Relaxed point defects in SrPd3Ga2 (P6/mmm)

Each is one defect in a periodic cell, named by the atoms that it adds and removes. Nearby atoms may have rearranged, and its site needn't be the most stable one. Unless it was free, the lattice is the bulk crystal's, which may come from another functional.

One Sr vacancy (Ga18Pd27Sr8), relaxed in r2SCAN:
53
Lattice="-8.5409 -4.9311 0 8.5409 -4.9311 0 0 0 11.8237" pbc="T T T"
Ga 0 -6.806 0
Sr -2.847 -4.931 0
Sr 2.847 -4.931 0
Ga -5.894 -3.403 0
Ga 5.894 -3.403 0
Ga 0 -3.057 0
Ga -2.647 -1.528 0
Ga 2.647 -1.528 0
Pd 0 -4.931 1.85
Pd -4.27 -2.466 1.85
Pd 4.27 -2.466 1.85
Pd -1.446 -7.358 2.02
Pd 1.446 -7.358 2.02
Pd -5.649 -4.931 2.02
Pd 5.649 -4.931 2.02
Pd -1.446 -2.505 2.02
Pd 1.446 -2.505 2.02
Sr 0 0 3.682
Ga 0 -6.536 3.943
Sr -2.847 -4.931 3.943
Sr 2.847 -4.931 3.943
Ga -5.66 -3.268 3.943
Ga 0 -3.326 3.943
Ga 5.66 -3.268 3.943
Ga -2.881 -1.663 3.943
Ga 2.881 -1.663 3.943
Pd -1.42 -7.404 5.912
Pd 1.42 -7.404 5.912
Pd -5.702 -4.931 5.912
Pd 0 -4.931 5.912
Pd 5.702 -4.931 5.912
Pd -4.27 -2.466 5.912
Pd -1.42 -2.459 5.912
Pd 1.42 -2.459 5.912
Pd 4.27 -2.466 5.912
Ga 0 -6.536 7.881
Sr -2.847 -4.931 7.881
Sr 2.847 -4.931 7.881
Ga -5.66 -3.268 7.881
Ga 0 -3.326 7.881
Ga 5.66 -3.268 7.881
Ga -2.881 -1.663 7.881
Ga 2.881 -1.663 7.881
Sr 0 0 8.142
Pd -1.446 -7.358 9.803
Pd 1.446 -7.358 9.803
Pd -5.649 -4.931 9.803
Pd 5.649 -4.931 9.803
Pd -1.446 -2.505 9.803
Pd 1.446 -2.505 9.803
Pd 0 -4.931 9.973
Pd -4.27 -2.466 9.973
Pd 4.27 -2.466 9.973

One Pd vacancy (Ga18Pd26Sr9), relaxed in r2SCAN:
53
Lattice="-8.5409 -4.9311 0 8.5409 -4.9311 0 0 0 11.8237" pbc="T T T"
Ga -2.846 -8.206 -0.001
Ga -5.694 -6.569 0.045
Ga -0.001 -6.588 -0.001
Sr 2.847 -4.931 0.007
Ga -5.694 -3.293 0.045
Ga -0.001 -3.275 -0.001
Ga -2.846 -1.657 -0.001
Pd -1.423 -7.397 1.971
Pd 1.44 -7.393 1.971
Pd 4.254 -7.393 1.971
Pd -0.041 -4.931 1.971
Pd 5.735 -4.931 1.971
Pd -1.423 -2.466 1.971
Pd 1.44 -2.47 1.971
Pd 4.254 -2.47 1.971
Ga -2.846 -8.206 3.942
Ga -5.694 -6.569 3.896
Ga -0.001 -6.588 3.942
Sr 2.847 -4.931 3.934
Ga -5.694 -3.293 3.896
Ga -0.001 -3.275 3.942
Ga -2.846 -1.657 3.942
Sr -2.829 -4.931 3.962
Sr 8.523 -4.931 3.962
Pd -5.694 -4.931 5.805
Pd -4.273 -7.388 5.924
Pd -1.423 -7.397 5.928
Pd 1.426 -7.406 5.924
Pd 0.016 -4.931 5.898
Pd 5.678 -4.931 5.898
Pd -4.273 -2.475 5.924
Pd -1.423 -2.466 5.928
Pd 1.426 -2.456 5.924
Ga 0.01 -6.568 7.882
Ga 5.684 -6.568 7.882
Ga -5.694 -6.503 7.882
Sr -2.835 -4.931 7.882
Sr 2.847 -4.931 7.882
Sr 8.529 -4.931 7.882
Ga -5.694 -3.359 7.882
Ga 0.01 -3.294 7.882
Ga 5.684 -3.294 7.882
Pd -4.273 -7.388 9.841
Pd -1.423 -7.397 9.837
Pd 1.426 -7.406 9.841
Pd -4.273 -2.475 9.841
Pd -1.423 -2.466 9.837
Pd 1.426 -2.456 9.841
Pd 0.016 -4.931 9.867
Pd 5.678 -4.931 9.867
Pd -5.694 -4.931 9.96
Sr -2.829 -4.931 11.803
Sr 8.523 -4.931 11.803

One Ga vacancy (Ga17Pd27Sr9), relaxed in r2SCAN:
53
Lattice="-8.5409 -4.9311 0 8.5409 -4.9311 0 0 0 11.8237" pbc="T T T"
Sr 0 -9.686 0
Sr -2.694 -5.019 0
Sr 2.694 -5.019 0
Ga -5.645 -3.316 0
Ga 5.645 -3.316 0
Ga 0 -3.23 0
Ga -2.847 -1.644 0
Ga 2.847 -1.644 0
Pd -1.418 -7.394 1.953
Pd 1.418 -7.394 1.953
Pd -5.686 -4.933 1.972
Pd 0 -4.937 1.953
Pd 5.686 -4.933 1.972
Pd -4.265 -2.471 1.972
Pd -1.422 -2.458 1.972
Pd 1.422 -2.458 1.972
Pd 4.265 -2.471 1.972
Ga -2.826 -8.207 3.929
Ga 2.826 -8.207 3.929
Ga 0 -6.575 3.917
Sr -2.853 -4.928 3.929
Sr 2.853 -4.928 3.929
Ga 0 -3.311 3.929
Ga -2.847 -1.644 3.943
Ga 2.847 -1.644 3.943
Sr 0 -0.007 3.929
Pd -4.26 -7.386 5.912
Pd -1.418 -7.394 5.912
Pd 1.418 -7.394 5.912
Pd 4.26 -7.386 5.912
Pd -5.708 -4.927 5.912
Pd 0 -4.937 5.912
Pd 5.708 -4.927 5.912
Pd -1.427 -2.48 5.912
Pd 1.427 -2.48 5.912
Ga -2.826 -8.207 7.895
Ga 2.826 -8.207 7.895
Ga 0 -6.575 7.906
Sr -2.853 -4.928 7.894
Sr 2.853 -4.928 7.894
Ga 0 -3.311 7.895
Ga -2.847 -1.644 7.88
Ga 2.847 -1.644 7.88
Sr 0 -0.007 7.894
Pd -1.418 -7.394 9.871
Pd 1.418 -7.394 9.871
Pd -5.686 -4.933 9.852
Pd 0 -4.937 9.871
Pd 5.686 -4.933 9.852
Pd -4.265 -2.471 9.852
Pd -1.422 -2.458 9.852
Pd 1.422 -2.458 9.852
Pd 4.265 -2.471 9.852
